Relaxed surfaces of PtSrAl4Ge2 (P4/mmm)

Miller indices refer to the conventional cell with roughly a = 4.3 Å, c = 8.2 Å. A slab's termination, or an adsorbate's site, needn't be the most stable one. Unless it was free, the lattice is the bulk crystal's, which may come from another functional.

A (001) slab (16 Al, 8 Ge, 4 Pt and 4 Sr atoms), relaxed in r2SCAN:
32
Lattice="6.0756 0 0 0 6.0756 0 0 0 32.0876" pbc="T T F"
Sr 0 0 7.922
Ge 3.038 0 8.882
Ge 0 3.038 8.882
Al 1.562 1.562 10.45
Al 4.514 1.562 10.45
Al 1.562 4.514 10.45
Al 4.514 4.514 10.45
Pt 0 0 11.869
Pt 3.038 3.038 11.972
Al 1.503 1.503 13.229
Al 4.573 1.503 13.229
Al 1.503 4.573 13.229
Al 4.573 4.573 13.229
Ge 3.038 0 14.783
Ge 0 3.038 14.783
Sr 3.038 3.038 16.004
Sr 0 0 16.084
Ge 3.038 0 17.304
Ge 0 3.038 17.304
Al 1.535 1.535 18.859
Al 4.541 1.535 18.859
Al 1.535 4.541 18.859
Al 4.541 4.541 18.859
Pt 0 0 20.116
Pt 3.038 3.038 20.219
Al 1.476 1.476 21.637
Al 4.6 1.476 21.637
Al 1.476 4.6 21.637
Al 4.6 4.6 21.637
Ge 3.038 0 23.206
Ge 0 3.038 23.206
Sr 3.038 3.038 24.166

A (001) slab (8 Al, 4 Ge, 2 Pt and 2 Sr atoms), relaxed in r2SCAN with the first 7 atoms held:
16
Lattice="4.2961 0 0 0 4.2961 0 0 0 30.8269" pbc="T T F"
Al 2.148 0 13.236
Al 0 2.148 13.236
Ge 2.148 2.148 14.783
Sr 0 0 16.044
Ge 2.148 2.148 17.305
Al 2.148 0 18.852
Al 0 2.148 18.852
Sr 0 0 8.013
Ge 2.148 2.148 8.837
Al 2.148 0 10.51
Al 0 2.148 10.51
Pt 0 0 11.871
Pt 0 0 20.137
Al 2.148 0 21.682
Al 0 2.148 21.682
Ge 2.148 2.148 23.153
